Relaxed structures from a DFT study of Pt on Rh's site at the 1/2⟨110⟩ 60° dislocation in Rh (Fm-3m)

They can include metastable forms and reference structures, such as a clean host or a free molecule. Learned potentials proposed many of the starting structures, and made any amorphous part.

The defect in the dipole's cell (PtRh629), relaxed in PBEsol with the first 429 atoms held:
630
Lattice="40.6923 0 -0.6684 1.2043 26.2167 0.6924 0 0 8.0214" pbc="T T T"
Rh 39.639 9.877 -0.299
Rh 38.204 7.618 -0.202
Rh 35.098 9.699 -0.171
Rh 36.579 11.949 -0.233
Rh 33.527 14.043 -0.163
Rh 35.337 3.162 -0.056
Rh 36.815 5.379 -0.078
Rh 33.62 7.463 -0.122
Rh 25.966 9.565 -0.075
Rh 30.534 9.587 -0.102
Rh 21.406 9.667 -0.066
Rh 27.502 11.751 -0.056
Rh 32.038 11.811 -0.119
Rh 29.014 13.962 -0.051
Rh 38.6 1.124 0.007
Rh 40.088 3.338 0.003
Rh 22.964 11.813 -0.026
Rh 24.514 13.964 0.006
Rh 2.021 7.829 0.24
Rh 0.868 5.543 0.703
Rh 36.815 22.917 0.705
Rh 38.303 25.131 0.701
Rh 2.701 1.299 0.774
Rh 40.088 20.876 0.786
Rh 41.566 23.092 0.764
Rh 7.524 1.367 0.937
Rh 4.237 3.482 0.891
Rh 40.325 14.306 0.942
Rh 38.699 18.637 0.91
Rh 12.33 1.321 1.006
Rh 9.119 3.534 1.036
Rh 40.47 7.722 1.049
Rh 38.845 12.043 1.031
Rh 37.264 16.377 1.008
Rh 13.991 3.427 1.091
Rh 5.761 5.64 1.101
Rh 37.373 9.78 1.11
Rh 35.793 14.118 1.095
Rh 34.471 5.305 1.249
Rh 15.682 5.508 1.171
Rh 10.679 5.668 1.161
Rh 31.317 7.41 1.23
Rh 35.918 7.533 1.186
Rh 17.535 7.624 1.223
Rh 13.092 7.872 1.235
Rh 32.817 9.634 1.207
Rh 34.31 11.87 1.167
Rh 31.266 13.992 1.238
Rh 32.747 16.215 1.195
Rh 36.211 1.033 1.312
Rh 37.709 3.246 1.306
Rh 39.172 5.462 1.281
Rh 8.712 7.89 1.279
Rh 23.683 9.601 1.267
Rh 28.251 9.561 1.252
Rh 19.139 9.757 1.275
Rh 14.644 9.988 1.295
Rh 10.167 10.113 1.344
Rh 25.233 11.763 1.299
Rh 29.769 11.771 1.255
Rh 20.701 11.896 1.32
Rh 16.198 12.118 1.341
Rh 26.765 13.945 1.32
Rh 4.257 7.856 1.431
Rh 5.706 10.07 1.444
Rh 7.198 12.293 1.428
Rh 11.697 12.292 1.371
Rh 22.263 14.033 1.359
Rh 17.765 14.255 1.383
Rh 13.247 14.443 1.402
Rh 8.709 14.504 1.432
Rh 19.325 16.389 1.43
Rh 14.805 16.59 1.442
Rh 2.382 25.305 1.436
Rh 2.685 12.212 1.54
Rh 4.172 14.444 1.496
Rh 1.112 16.556 1.548
Rh 5.676 16.668 1.478
Rh 10.244 16.691 1.451
Rh 16.405 18.732 1.489
Rh 2.59 18.792 1.498
Rh 7.199 18.879 1.478
Rh 11.812 18.861 1.483
Rh 4.077 21.012 1.474
Rh 13.427 21.012 1.526
Rh 8.749 21.069 1.501
Rh 5.6 23.218 1.488
Rh 7.151 25.407 1.544
Rh 1.209 9.975 1.613
Rh 15.054 23.141 1.586
Rh 10.326 23.24 1.551
Rh 11.919 25.398 1.622
Rh 0.304 1.219 2.051
Rh 1.797 3.434 2.077
Rh 37.731 20.793 2.1
Rh 39.194 23.009 2.075
Rh 40.692 25.222 2.07
Rh 5.11 1.342 2.204
Rh 40.986 18.722 2.196
Rh 9.931 1.367 2.315
Rh 6.673 3.512 2.323
Rh 3.327 5.594 2.303
Rh 41.111 12.137 2.288
Rh 39.531 16.474 2.272
Rh 36.434 18.532 2.334
Rh 11.568 3.517 2.406
Rh 39.639 9.877 2.374
Rh 36.579 11.949 2.441
Rh 38.059 14.212 2.351
Rh 35.003 16.28 2.438
Rh 13.223 5.612 2.504
Rh 8.193 5.663 2.482
Rh 38.204 7.618 2.472
Rh 35.098 9.699 2.502
Rh 33.527 14.043 2.511
Rh 35.337 3.162 2.617
Rh 36.815 5.379 2.596
Rh 33.62 7.463 2.552
Rh 15.296 7.746 2.563
Rh 10.905 7.923 2.589
Rh 25.966 9.565 2.599
Rh 30.534 9.587 2.572
Rh 21.406 9.667 2.608
Rh 16.886 9.868 2.619
Rh 22.964 11.813 2.648
Rh 27.502 11.751 2.618
Rh 32.038 11.811 2.554
Rh 29.014 13.962 2.622
Rh 38.6 1.124 2.681
Rh 40.088 3.338 2.677
Rh 6.492 7.859 2.666
Rh 7.936 10.096 2.723
Rh 12.404 10.082 2.652
Rh 18.446 12.002 2.666
Rh 13.949 12.223 2.691
Rh 9.446 12.31 2.731
Rh 24.514 13.964 2.68
Rh 20.013 14.139 2.709
Rh 15.511 14.36 2.73
Rh 4.946 12.263 2.812
Rh 6.442 14.485 2.795
Rh 10.978 14.492 2.751
Rh 17.072 16.499 2.775
Rh 3.393 16.621 2.843
Rh 7.96 16.694 2.798
Rh 12.528 16.655 2.783
Rh 4.893 18.845 2.82
Rh 14.114 18.809 2.823
Rh 9.506 18.885 2.816
Rh 1.739 20.95 2.801
Rh 6.413 21.054 2.822
Rh 3.238 23.165 2.794
Rh 4.764 25.371 2.82
Rh 2.021 7.829 2.913
Rh 3.464 10.04 2.855
Rh 1.901 14.385 2.884
Rh 15.775 20.943 2.871
Rh 11.086 21.055 2.852
Rh 7.963 23.243 2.859
Rh 12.687 23.206 2.908
Rh 9.538 25.418 2.928
Rh 14.3 25.339 2.979
Rh 2.701 1.299 3.447
Rh 0.868 5.543 3.376
Rh 36.815 22.917 3.379
Rh 41.566 23.092 3.438
Rh 38.303 25.131 3.375
Rh 40.088 20.876 3.459
Rh 7.524 1.367 3.611
Rh 4.237 3.482 3.565
Rh 40.325 14.306 3.616
Rh 38.699 18.637 3.584
Rh 12.33 1.321 3.679
Rh 9.119 3.534 3.71
Rh 40.47 7.722 3.722
Rh 38.845 12.043 3.705
Rh 37.264 16.377 3.682
Rh 13.991 3.427 3.765
Rh 15.682 5.508 3.845
Rh 5.761 5.64 3.775
Rh 10.679 5.668 3.835
Rh 37.373 9.78 3.784
Rh 34.31 11.87 3.84
Rh 35.793 14.118 3.769
Rh 34.471 5.305 3.923
Rh 31.317 7.41 3.904
Rh 35.918 7.533 3.86
Rh 17.535 7.624 3.897
Rh 13.092 7.872 3.909
Rh 23.683 9.601 3.941
Rh 28.251 9.561 3.926
Rh 32.817 9.634 3.881
Rh 19.139 9.757 3.949
Rh 29.769 11.771 3.929
Rh 31.266 13.992 3.912
Rh 32.747 16.215 3.869
Rh 36.211 1.033 3.985
Rh 37.709 3.246 3.98
Rh 39.172 5.462 3.955
Rh 8.712 7.89 3.953
Rh 14.644 9.988 3.969
Rh 10.167 10.113 4.018
Rh 25.233 11.763 3.972
Rh 20.7 11.896 3.994
Rh 16.198 12.118 4.015
Rh 11.697 12.292 4.044
Rh 26.765 13.945 3.993
Rh 22.263 14.033 4.033
Rh 4.257 7.856 4.105
Rh 5.706 10.07 4.117
Rh 7.198 12.293 4.102
Rh 17.765 14.255 4.057
Rh 13.247 14.443 4.076
Rh 8.709 14.504 4.106
Rh 19.325 16.389 4.104
Rh 14.805 16.59 4.116
Rh 10.244 16.691 4.125
Rh 4.077 21.012 4.148
Rh 2.382 25.305 4.11
Rh 2.685 12.212 4.213
Rh 4.172 14.444 4.17
Rh 1.112 16.556 4.222
Rh 5.676 16.668 4.152
Rh 16.405 18.732 4.162
Rh 2.59 18.792 4.172
Rh 7.199 18.879 4.152
Rh 11.812 18.861 4.156
Rh 13.427 21.012 4.2
Rh 8.749 21.069 4.175
Rh 5.6 23.218 4.161
Rh 10.326 23.24 4.225
Rh 7.151 25.407 4.217
Rh 1.209 9.975 4.286
Rh 15.054 23.141 4.26
Rh 11.919 25.398 4.295
Rh 0.304 1.219 4.725
Rh 39.194 23.009 4.749
Rh 40.692 25.222 4.744
Rh 1.797 3.434 4.751
Rh 37.731 20.793 4.774
Rh 5.11 1.342 4.877
Rh 39.531 16.474 4.946
Rh 40.986 18.722 4.87
Rh 9.931 1.367 4.989
Rh 6.672 3.512 4.996
Rh 3.327 5.594 4.977
Rh 39.639 9.877 5.048
Rh 41.111 12.137 4.962
Rh 38.059 14.212 5.025
Rh 36.434 18.532 5.008
Rh 11.568 3.517 5.079
Rh 38.204 7.618 5.146
Rh 36.579 11.949 5.114
Rh 35.003 16.28 5.112
Rh 13.223 5.612 5.177
Rh 8.193 5.663 5.156
Rh 33.62 7.463 5.226
Rh 15.296 7.746 5.237
Rh 30.534 9.587 5.246
Rh 35.098 9.699 5.176
Rh 32.038 11.811 5.228
Rh 33.527 14.043 5.185
Rh 35.337 3.162 5.291
Rh 40.088 3.338 5.35
Rh 36.815 5.379 5.27
Rh 6.492 7.859 5.34
Rh 10.905 7.923 5.263
Rh 25.966 9.565 5.272
Rh 21.406 9.667 5.282
Rh 16.886 9.868 5.293
Rh 12.404 10.082 5.325
Rh 22.964 11.813 5.321
Rh 27.502 11.751 5.292
Rh 18.446 12.002 5.34
Rh 29.014 13.962 5.296
Rh 38.6 1.124 5.354
Rh 7.936 10.096 5.397
Rh 13.949 12.223 5.365
Rh 9.446 12.31 5.404
Rh 24.514 13.964 5.353
Rh 20.013 14.139 5.382
Rh 15.511 14.36 5.403
Rh 10.978 14.492 5.425
Rh 17.072 16.499 5.448
Rh 3.464 10.04 5.529
Rh 4.946 12.263 5.486
Rh 6.442 14.485 5.469
Rh 3.393 16.621 5.517
Rh 7.96 16.694 5.472
Rh 12.528 16.655 5.456
Rh 4.893 18.845 5.494
Rh 14.114 18.809 5.497
Rh 9.506 18.885 5.49
Rh 1.739 20.95 5.475
Rh 15.775 20.943 5.544
Rh 6.413 21.054 5.496
Rh 11.086 21.055 5.526
Rh 3.238 23.165 5.468
Rh 7.963 23.243 5.533
Rh 4.764 25.371 5.494
Rh 2.021 7.829 5.587
Rh 1.901 14.385 5.557
Rh 12.687 23.206 5.582
Rh 9.538 25.418 5.602
Rh 14.3 25.339 5.653
Rh 0.868 5.543 6.05
Rh 38.303 25.131 6.049
Rh 2.701 1.299 6.121
Rh 40.088 20.876 6.133
Rh 36.815 22.917 6.052
Rh 41.566 23.092 6.112
Rh 4.237 3.482 6.239
Rh 7.524 1.367 6.284
Rh 40.325 14.306 6.29
Rh 38.699 18.637 6.258
Rh 12.33 1.321 6.353
Rh 13.991 3.427 6.438
Rh 9.119 3.534 6.383
Rh 5.761 5.64 6.449
Rh 40.47 7.722 6.396
Rh 38.845 12.043 6.378
Rh 35.793 14.118 6.442
Rh 37.264 16.377 6.356
Rh 15.682 5.508 6.518
Rh 10.679 5.668 6.509
Rh 35.918 7.533 6.533
Rh 37.373 9.78 6.457
Rh 34.31 11.87 6.514
Rh 32.747 16.215 6.543
Rh 34.471 5.305 6.596
Rh 39.172 5.462 6.629
Rh 31.317 7.41 6.577
Rh 17.535 7.624 6.571
Rh 8.712 7.89 6.627
Rh 13.092 7.872 6.583
Rh 23.683 9.601 6.614
Rh 28.251 9.561 6.599
Rh 32.817 9.634 6.554
Rh 19.139 9.757 6.622
Rh 14.644 9.988 6.643
Rh 25.233 11.763 6.646
Rh 29.769 11.771 6.602
Rh 31.266 13.992 6.585
Rh 36.211 1.033 6.659
Rh 37.709 3.246 6.654
Rh 10.167 10.113 6.691
Rh 20.701 11.896 6.667
Rh 16.198 12.118 6.689
Rh 11.697 12.292 6.718
Rh 26.765 13.945 6.667
Rh 22.263 14.033 6.706
Rh 17.765 14.255 6.731
Rh 4.257 7.856 6.778
Rh 5.706 10.071 6.791
Rh 7.198 12.293 6.775
Rh 4.172 14.444 6.843
Rh 13.247 14.443 6.75
Rh 8.709 14.504 6.78
Rh 19.325 16.389 6.778
Rh 14.805 16.59 6.79
Rh 5.676 16.668 6.826
Rh 10.244 16.691 6.799
Rh 16.405 18.732 6.836
Rh 2.59 18.792 6.846
Rh 7.199 18.879 6.826
Rh 11.812 18.861 6.83
Rh 4.077 21.012 6.821
Rh 8.749 21.069 6.848
Rh 5.6 23.218 6.835
Rh 2.382 25.305 6.784
Rh 2.685 12.212 6.887
Rh 1.112 16.556 6.895
Rh 13.427 21.012 6.874
Rh 15.054 23.141 6.934
Rh 10.326 23.24 6.898
Rh 7.151 25.407 6.891
Rh 1.209 9.975 6.96
Rh 11.919 25.398 6.969
Rh 0.304 1.219 7.398
Rh 1.797 3.434 7.424
Rh 37.731 20.793 7.447
Rh 39.194 23.009 7.422
Rh 40.692 25.222 7.417
Rh 40.986 18.722 7.544
Rh 5.11 1.342 7.551
Rh 41.111 12.137 7.635
Rh 39.531 16.474 7.62
Rh 9.931 1.367 7.662
Rh 6.672 3.512 7.67
Rh 3.327 5.594 7.651
Rh 38.059 14.212 7.698
Rh 36.434 18.532 7.681
Rh 11.568 3.517 7.753
Rh 8.193 5.663 7.829
Rh 35.003 16.28 7.785
Rh 13.223 5.612 7.851
Rh 15.296 7.746 7.911
Rh 10.905 7.924 7.936
Rh 6.492 7.859 8.014
Rh 16.886 9.868 7.967
Rh 12.404 10.082 7.999
Rh 18.446 12.002 8.014
Rh 13.949 12.223 8.038
Rh 7.936 10.096 8.07
Rh 9.446 12.31 8.078
Rh 20.013 14.139 8.057
Rh 15.511 14.36 8.078
Rh 6.442 14.485 8.143
Rh 10.978 14.492 8.1
Rh 17.072 16.499 8.123
Rh 7.96 16.694 8.146
Rh 12.528 16.655 8.131
Rh 1.739 20.95 8.149
Rh 3.238 23.165 8.142
Rh 3.464 10.04 8.202
Rh 4.946 12.263 8.16
Rh 1.901 14.385 8.232
Rh 3.393 16.621 8.191
Rh 4.893 18.845 8.168
Rh 14.114 18.809 8.171
Rh 9.506 18.885 8.164
Rh 15.775 20.943 8.219
Rh 6.413 21.054 8.171
Rh 11.086 21.055 8.2
Rh 7.963 23.243 8.207
Rh 4.764 25.371 8.168
Rh 12.687 23.206 8.256
Rh 14.3 25.339 8.327
Rh 9.538 25.418 8.276
Rh 19.52 1.01 -0.281
Rh 24.284 0.869 -0.236
Rh 29.065 0.851 -0.164
Rh 25.886 3.018 -0.172
Rh 21.155 3.117 -0.209
Rh 33.83 0.95 -0.059
Rh 30.612 3.039 -0.11
Rh 22.783 5.245 -0.149
Rh 27.462 5.188 -0.123
Rh 32.134 5.244 -0.097
Rh 24.398 7.396 -0.106
Rh 29.012 7.377 -0.102
Rh 19.806 7.525 -0.113
Rh 26.045 16.14 0.033
Rh 23.121 18.383 0.14
Rh 27.5 18.362 0.098
Rh 25.533 20.585 0.214
Rh 30.456 20.612 0.281
Rh 27.107 22.705 0.349
Rh 22.213 22.826 0.285
Rh 23.859 24.935 0.376
Rh 31.979 22.772 0.491
Rh 28.708 24.889 0.451
Rh 33.512 24.956 0.605
Rh 35.344 20.712 0.675
Rh 17.128 1.117 1.042
Rh 26.676 0.838 1.126
Rh 21.905 0.919 1.073
Rh 23.523 3.049 1.142
Rh 18.779 3.207 1.115
Rh 34.19 18.426 1.136
Rh 31.448 0.885 1.232
Rh 28.248 3.013 1.194
Rh 25.124 5.202 1.199
Rh 29.798 5.202 1.228
Rh 20.435 5.314 1.179
Rh 22.096 7.449 1.227
Rh 26.705 7.371 1.235
Rh 32.973 3.091 1.256
Rh 28.275 16.158 1.327
Rh 23.808 16.173 1.398
Rh 29.719 18.394 1.384
Rh 25.307 18.331 1.46
Rh 20.917 18.51 1.486
Rh 22.984 20.643 1.545
Rh 18.136 20.853 1.539
Rh 28.022 20.588 1.571
Rh 24.641 22.737 1.642
Rh 19.816 22.943 1.609
Rh 29.544 22.738 1.733
Rh 21.477 25.029 1.687
Rh 16.685 25.248 1.659
Rh 32.889 20.661 1.755
Rh 26.282 24.889 1.753
Rh 31.101 24.912 1.849
Rh 34.416 22.822 1.975
Rh 35.908 25.036 2
Rh 24.29 0.86 2.431
Rh 19.521 1.01 2.392
Rh 14.731 1.227 2.363
Rh 16.391 3.314 2.441
Rh 29.061 0.849 2.51
Rh 25.886 3.016 2.501
Rh 21.155 3.117 2.464
Rh 22.784 5.244 2.524
Rh 18.073 5.404 2.511
Rh 33.829 0.95 2.614
Rh 30.611 3.038 2.564
Rh 27.462 5.187 2.55
Rh 32.134 5.244 2.576
Rh 24.398 7.395 2.568
Rh 29.012 7.377 2.572
Rh 19.806 7.525 2.561
Rh 30.506 16.183 2.607
Rh 31.955 18.397 2.618
Rh 26.044 16.141 2.706
Rh 21.568 16.268 2.755
Rh 23.121 18.384 2.814
Rh 27.499 18.364 2.772
Rh 18.677 18.632 2.826
Rh 25.529 20.585 2.888
Rh 20.526 20.748 2.879
Rh 17.429 23.051 2.935
Rh 30.455 20.612 2.954
Rh 27.094 22.715 3.013
Rh 22.217 22.828 2.958
Rh 23.878 24.935 3.043
Rh 19.08 25.14 3.01
Rh 28.689 24.886 3.119
Rh 31.978 22.772 3.164
Rh 35.344 20.711 3.348
Rh 33.51 24.956 3.278
Rh 21.907 0.92 3.744
Rh 17.129 1.117 3.715
Rh 26.674 0.837 3.8
Rh 23.523 3.05 3.817
Rh 18.779 3.207 3.789
Rh 34.19 18.426 3.81
Rh 31.449 0.885 3.905
Rh 28.248 3.013 3.867
Rh 32.973 3.091 3.93
Rh 25.124 5.202 3.873
Rh 29.798 5.202 3.902
Rh 20.435 5.314 3.853
Rh 22.096 7.449 3.901
Rh 26.705 7.371 3.908
Rh 28.275 16.158 4.001
Rh 23.807 16.173 4.072
Rh 25.307 18.33 4.135
Rh 29.719 18.395 4.058
Rh 20.916 18.51 4.16
Rh 22.982 20.642 4.219
Rh 28.019 20.591 4.246
Rh 18.136 20.853 4.213
Rh 24.637 22.734 4.315
Rh 19.816 22.943 4.282
Rh 16.685 25.248 4.332
Rh 32.889 20.661 4.429
Rh 29.546 22.74 4.405
Rh 26.278 24.883 4.393
Rh 21.478 25.029 4.362
Rh 31.102 24.912 4.525
Rh 34.417 22.822 4.648
Rh 35.908 25.036 4.673
Rh 14.731 1.227 5.037
Rh 24.282 0.869 5.098
Rh 19.521 1.01 5.066
Rh 21.154 3.117 5.138
Rh 16.391 3.314 5.115
Rh 29.064 0.85 5.183
Rh 25.885 3.017 5.175
Rh 30.612 3.039 5.238
Rh 22.783 5.245 5.198
Rh 27.462 5.187 5.224
Rh 18.073 5.404 5.185
Rh 24.398 7.396 5.241
Rh 29.012 7.377 5.246
Rh 19.806 7.525 5.235
Rh 33.83 0.95 5.288
Rh 32.134 5.244 5.25
Rh 30.506 16.183 5.28
Rh 31.955 18.397 5.292
Rh 26.045 16.14 5.38
Rh 21.568 16.268 5.429
Rh 27.5 18.362 5.445
Rh 23.121 18.383 5.488
Rh 18.676 18.632 5.5
Rh 25.528 20.584 5.56
Rh 30.456 20.613 5.628
Rh 20.523 20.747 5.552
Rh 22.212 22.826 5.631
Rh 17.429 23.05 5.609
Rh 27.102 22.705 5.679
Rh 23.859 24.933 5.711
Rh 19.077 25.14 5.683
Rh 31.98 22.772 5.838
Rh 28.707 24.887 5.787
Rh 35.344 20.712 6.022
Rh 33.513 24.956 5.952
Rh 21.906 0.919 6.419
Rh 17.129 1.117 6.389
Rh 26.687 0.847 6.475
Rh 28.248 3.012 6.54
Rh 23.522 3.052 6.49
Rh 18.779 3.207 6.463
Rh 25.124 5.202 6.547
Rh 20.435 5.314 6.527
Rh 34.19 18.426 6.484
Rh 31.45 0.886 6.579
Rh 32.973 3.091 6.604
Rh 29.798 5.201 6.576
Rh 22.097 7.448 6.574
Rh 26.705 7.371 6.582
Rh 23.808 16.173 6.746
Rh 28.275 16.158 6.675
Rh 29.719 18.394 6.732
Rh 25.307 18.33 6.809
Rh 20.917 18.511 6.834
Rh 22.979 20.642 6.893
Rh 28.025 20.587 6.919
Rh 18.135 20.853 6.887
Rh 24.622 22.723 6.988
Rh 19.814 22.943 6.956
Rh 21.471 25.029 7.035
Rh 16.686 25.248 7.006
Rh 32.889 20.66 7.103
Rh 29.547 22.74 7.079
Pt 26.278 24.883 7.084
Rh 31.108 24.913 7.198
Rh 34.416 22.822 7.322
Rh 35.907 25.036 7.347
Rh 14.731 1.227 7.71
Rh 16.391 3.314 7.789
Rh 18.073 5.403 7.858
Rh 30.505 16.183 7.954
Rh 31.954 18.397 7.966
Rh 21.568 16.267 8.102
Rh 18.676 18.632 8.174
Rh 20.523 20.747 8.227
Rh 17.428 23.05 8.283
Rh 19.077 25.14 8.358
